Relaxed structures: PbHfO3/Ca0.5Pb0.5HfO3 on PbHfO3(001)

Each layer is strained to the substrate's lattice, and an alloy is one ordered cell. In a superlattice, the layers' middles were held while the interfaces relaxed.

Bulk Ca0.5Pb0.5HfO3, strained in its (001) plane, started from a⁻a⁻c⁺ tilts (Ca0.5Pb0.5HfO3), relaxed in r2SCAN:
{"group": "P2_1/m", "cell": {"a": 5.814, "b": 8.024, "c": 5.814, "beta": 90.0}, "sites": [["Ca", "2e", 0.4912, 0.25, 0.0378], ["Hf", "2a", 0, 0, 0], ["Hf", "2d", 0.5, 0, 0.5], ["O", "2e", 0.0973, 0.75, 0.0011], ["O", "2e", 0.424, 0.75, 0.5401], ["O", "4f", 0.2225, 0.0435, 0.2774], ["O", "4f", 0.2889, 0.0509, 0.7883], ["Pb", "2e", 0.0158, 0.25, 0.5183]]}

Bulk Ca0.5Pb0.5HfO3, strained in its (001) plane, started from a⁻a⁻c⁻ tilts (Ca0.5Pb0.5HfO3), relaxed in r2SCAN:
{"group": "Pmma", "cell": {"a": 8.022, "b": 5.814, "c": 5.814}, "sites": [["Ca", "2e", 0.25, 0, 0.5162], ["Hf", "2a", 0, 0, 0], ["Hf", "2d", 0, 0.5, 0.5], ["O", "2e", 0.25, 0, 0.1033], ["O", "2f", 0.25, 0.5, 0.4187], ["O", "8l", 0.0526, 0.2435, 0.7439], ["Pb", "2f", 0.25, 0.5, 0.9759]]}

A superlattice of the two layers (5 Ca, 24 Hf, 72 O and 19 Pb atoms), relaxed in r2SCAN:
120
Lattice="5.814 0 0 0 5.814 0 0 0 48.7625" pbc="T T T"
Hf 5.799 0.014 0.017
Hf 2.891 2.85 -0.003
O 4.474 4.227 0.342
O 4.12 1.233 0.377
Pb 5.75 2.869 1.98
O 2.472 3.131 2.003
Ca 2.947 5.558 2.016
O 0.549 5.789 2.011
O 4.115 1.212 3.609
O 4.515 4.197 3.667
Hf 5.802 0.01 4.016
Hf 2.911 2.895 4.013
O 1.286 1.611 4.359
O 1.674 4.576 4.412
Ca 2.852 0.214 6.012
O 3.347 2.672 6.017
Pb 0.096 3.024 6.016
O 5.246 5.8 6.02
O 1.68 4.583 7.616
O 1.294 1.613 7.675
Hf 0 0 8.024
Hf 2.907 2.907 8.024
O 4.134 1.231 8.432
O 4.52 4.201 8.374
O 0.566 0.007 10.03
Pb 5.722 2.8 10.03
O 2.465 3.14 10.03
Ca 2.958 5.594 10.03
O 4.134 1.231 11.629
O 4.52 4.201 11.687
Hf 0 0 12.037
Hf 2.907 2.907 12.037
O 1.294 1.613 12.386
O 1.68 4.583 12.445
Ca 2.856 0.22 14.043
O 3.349 2.674 14.043
Pb 0.092 3.014 14.043
O 5.248 5.807 14.043
O 1.679 4.582 15.643
O 1.288 1.615 15.696
Hf 5.807 0.01 16.04
Hf 2.912 2.899 16.044
O 4.121 1.218 16.448
O 4.517 4.201 16.389
O 2.47 3.137 18.048
Ca 2.95 5.56 18.031
O 0.558 5.792 18.04
Pb 5.751 2.868 18.07
O 4.122 1.234 19.666
O 4.474 4.229 19.702
Hf 5.801 0.016 20.028
Hf 2.894 2.851 20.05
O 1.235 1.651 20.337
O 1.597 4.522 20.369
O 3.284 3.012 22.089
Pb 0.067 3.059 22.118
Pb 2.852 5.689 22.086
O 5.443 5.714 22.088
O 1.583 4.496 23.835
O 1.305 1.606 23.881
Hf 5.807 0.043 24.136
Hf 2.913 2.874 24.142
O 4.218 1.319 24.424
O 4.493 4.232 24.438
O 2.545 3.043 26.189
Pb 5.775 3.027 26.183
O 0.375 5.699 26.188
Pb 2.94 5.669 26.194
O 4.195 1.295 27.97
O 4.512 4.213 27.952
Hf 5.813 0.034 28.236
Hf 2.908 2.89 28.242
O 1.294 1.616 28.507
O 1.611 4.523 28.538
O 3.286 2.941 30.288
Pb 0.036 3.019 30.288
O 5.444 5.728 30.285
Pb 2.864 5.81 30.279
O 1.283 1.622 32.048
O 1.624 4.529 32.048
Hf 0 0 32.335
Hf 2.907 2.907 32.335
O 4.19 1.285 32.621
O 4.531 4.192 32.621
O 0.377 0.036 34.388
Pb 5.775 2.846 34.388
O 2.53 2.943 34.388
Pb 2.946 5.753 34.388
O 4.19 1.285 36.155
O 4.531 4.192 36.155
Hf 0 0 36.442
Hf 2.907 2.907 36.442
O 1.283 1.622 36.728
O 1.624 4.529 36.728
Pb 2.868 0.061 38.495
O 3.284 2.871 38.495
Pb 0.039 2.968 38.495
O 5.437 5.778 38.495
O 1.286 1.62 40.28
O 1.622 4.53 40.252
Hf 5.809 0.021 40.549
Hf 2.907 2.898 40.545
O 4.187 1.286 40.827
O 4.523 4.199 40.824
O 2.547 3.034 42.603
Pb 5.769 2.996 42.609
O 0.374 5.719 42.603
Pb 2.926 5.675 42.596
O 4.213 1.314 44.375
O 4.501 4.221 44.363
Hf 5.803 0.035 44.66
Hf 2.91 2.873 44.655
O 1.295 1.612 44.914
O 1.59 4.502 44.958
Pb 0.059 3.049 46.68
O 3.28 3.011 46.714
Pb 2.849 5.683 46.718
O 5.448 5.715 46.714
O 1.601 4.526 48.446
O 1.23 1.653 48.474
